Relaxed structures: Fm-3m LaN(100) on F-43m SiGe(110)

3 cells of LaN(100) on 2 of SiGe(110), with [011] along [1-10]; the film is strained by +4.5% and −1.4% in the plane and −0.8% along its normal. The learned potential PET-MAD placed the film on the substrate, for up to three pairs of terminations. DFT then relaxed up to 6 Å on each side of the interface, with the rest of the substrate held and the rest of the film rigid, and the same atoms of each slab alone.

The strained slab of Fm-3m LaN(100) alone (27 La and 27 N atoms), relaxed in r2SCAN+rVV10:
54
Lattice="3.9106 0 0 0 11.061 0 0 0 34.56" pbc="T T F"
La 0.036 0.164 6.864
La 0.036 3.85 6.864
La 0.036 7.537 6.864
N 1.645 2.004 7.007
N 1.645 5.691 7.007
N 1.645 9.378 7.007
N 3.868 0.166 9.319
N 3.868 3.852 9.32
N 3.868 7.54 9.32
La 1.927 2.004 9.393
La 1.927 5.691 9.393
La 1.927 9.378 9.393
La 3.854 0.162 12.027
N 1.899 2.005 12.027
La 3.854 3.849 12.027
N 1.899 5.692 12.027
La 3.854 7.536 12.027
N 1.899 9.379 12.027
N 3.854 0.162 14.652
La 1.899 2.005 14.652
N 3.854 3.849 14.652
La 1.899 5.692 14.652
N 3.854 7.536 14.652
La 1.899 9.379 14.652
La 3.854 0.162 17.278
N 1.899 2.005 17.278
La 3.854 3.849 17.278
N 1.899 5.692 17.278
La 3.854 7.536 17.278
N 1.899 9.379 17.278
N 3.854 0.162 19.903
La 1.899 2.005 19.903
N 3.854 3.849 19.903
La 1.899 5.692 19.903
N 3.854 7.536 19.903
La 1.899 9.379 19.903
La 3.854 0.162 22.528
N 1.899 2.005 22.528
La 3.854 3.849 22.528
N 1.899 5.692 22.528
La 3.854 7.536 22.528
N 1.899 9.379 22.528
La 1.914 2.002 25.093
La 1.914 5.689 25.093
La 1.914 9.376 25.093
N 3.857 0.17 25.156
N 3.857 3.857 25.156
N 3.857 7.544 25.156
N 1.659 1.983 27.506
N 1.659 5.67 27.506
N 1.659 9.357 27.506
La 0.024 0.166 27.599
La 0.024 3.853 27.599
La 0.024 7.54 27.599
